Relaxed structures from a DFT study of a free-standing (100) film of 12 cation layers cut from tetragonal (P42/nmc) HfO2; indexed on a 3.6 × 3.6 × 5.2 Å cell, bare

They can include metastable forms, forms that only their symmetry keeps from distorting, and reference structures, such as a clean host or a free molecule. Many lattices were held, and may come from another functional. Learned potentials proposed many of the starting structures, and made any amorphous part.

A film (24 Hf and 48 O atoms), relaxed in r2SCAN+rVV10:
72
Lattice="5.1571 0 0 0 7.1306 0 0 0 34.4" pbc="T T F"
O 0.413 1.805 6.986
O 0.414 5.37 6.986
O 2.833 1.806 7.051
O 2.833 5.371 7.051
Hf 1.55 0.023 7.359
Hf 1.551 3.588 7.359
Hf 4.192 1.806 8.546
Hf 4.193 5.371 8.546
O 0.163 0.022 8.808
O 0.163 3.588 8.808
O 2.82 0.023 8.917
O 2.82 3.588 8.917
O 3.797 1.805 10.66
O 3.797 5.371 10.66
O 1.276 1.806 10.813
O 1.276 5.37 10.813
Hf 2.288 0.022 10.95
Hf 2.289 3.588 10.951
Hf 4.965 1.807 12.369
Hf 4.964 5.369 12.369
O 0.872 0.022 12.564
O 3.503 0.023 12.552
O 0.875 3.588 12.568
O 3.501 3.589 12.552
O 4.204 1.811 14.322
O 4.205 5.365 14.322
O 1.646 1.8 14.416
O 1.647 5.376 14.417
Hf 2.648 0.023 14.466
Hf 2.645 3.588 14.473
O 3.78 0.024 16.141
Hf 0.139 1.804 16.07
O 1.178 3.588 16.145
Hf 0.139 5.372 16.071
O 1.194 0.023 16.183
O 3.779 3.588 16.156
O 4.341 1.783 17.922
O 4.34 5.393 17.921
Hf 2.781 0.023 17.975
O 1.763 1.822 17.953
Hf 2.798 3.588 17.989
O 1.763 5.354 17.952
O 1.284 0.023 19.674
O 3.891 0.022 19.735
Hf 0.247 1.827 19.684
O 3.868 3.588 19.698
Hf 0.246 5.349 19.685
O 1.308 3.588 19.771
Hf 2.861 0.023 21.472
O 1.795 1.734 21.521
O 4.373 1.923 21.497
O 4.374 5.251 21.498
O 1.795 5.442 21.522
Hf 2.865 3.588 21.603
O 1.245 3.588 23.012
O 4.038 0.021 23.136
Hf 0.301 1.825 23.247
Hf 0.301 5.351 23.248
O 1.412 0.024 23.432
O 3.9 3.587 23.462
Hf 2.907 0.023 24.936
O 1.854 1.959 25.006
O 1.852 5.217 25
O 4.432 1.584 25.161
O 4.431 5.588 25.163
Hf 3.138 3.589 25.472
O 2.016 0.02 26.703
Hf 0.619 1.729 26.701
Hf 0.624 5.443 26.7
O 4.605 3.584 26.836
O 1.854 3.597 27.067
O 4.897 0.023 27.414

A film (24 Hf and 48 O atoms), relaxed in r2SCAN+rVV10:
72
Lattice="5.1571 0 0 0 7.1306 0 0 0 34.3" pbc="T T F"
O 4.836 1.778 6.989
O 4.836 5.343 6.989
O 2.095 1.779 7.054
O 2.095 5.344 7.054
Hf 0.816 3.561 7.374
Hf 0.816 7.126 7.374
Hf 3.456 1.778 8.54
Hf 3.456 5.344 8.54
O 4.574 3.561 8.806
O 4.574 7.126 8.806
O 2.083 3.561 8.934
O 2.083 7.126 8.934
O 3.093 1.778 10.669
O 3.093 5.343 10.669
O 0.593 1.778 10.802
O 0.593 5.343 10.802
Hf 1.616 3.561 10.996
Hf 1.616 7.126 10.996
Hf 4.3 1.778 12.326
Hf 4.3 5.343 12.326
O 0.186 3.561 12.538
O 0.186 7.126 12.538
O 2.842 3.561 12.602
O 2.842 7.126 12.602
O 3.734 1.778 14.367
O 3.734 5.343 14.367
O 1.219 1.779 14.459
O 1.219 5.344 14.459
Hf 2.24 3.561 14.627
Hf 2.24 7.127 14.627
Hf 4.927 1.778 16.021
Hf 4.927 5.344 16.021
O 0.799 3.561 16.197
O 0.799 7.126 16.197
O 3.439 3.561 16.266
O 3.439 7.126 16.266
O 4.3 1.778 18.035
O 4.3 5.343 18.035
O 1.783 1.779 18.103
O 1.783 5.344 18.103
Hf 2.812 3.561 18.28
Hf 2.812 7.126 18.28
Hf 0.342 1.779 19.673
Hf 0.342 5.344 19.673
O 1.363 3.561 19.841
O 1.363 7.126 19.841
O 4.005 3.561 19.933
O 4.005 7.126 19.933
O 4.897 1.778 21.698
O 4.897 5.343 21.698
O 2.396 1.778 21.762
O 2.396 5.344 21.762
Hf 3.438 3.561 21.974
Hf 3.438 7.126 21.974
Hf 0.965 1.778 23.305
Hf 0.965 5.344 23.305
O 1.989 3.561 23.499
O 1.989 7.126 23.499
O 4.646 3.561 23.631
O 4.646 7.126 23.631
O 0.498 1.778 25.366
O 0.498 5.343 25.366
O 3.164 1.778 25.495
O 3.164 5.343 25.495
Hf 4.281 3.56 25.76
Hf 4.281 7.126 25.76
Hf 1.764 1.778 26.927
Hf 1.764 5.343 26.927
O 0.484 3.56 27.246
O 0.484 7.126 27.246
O 2.9 3.561 27.311
O 2.9 7.126 27.311
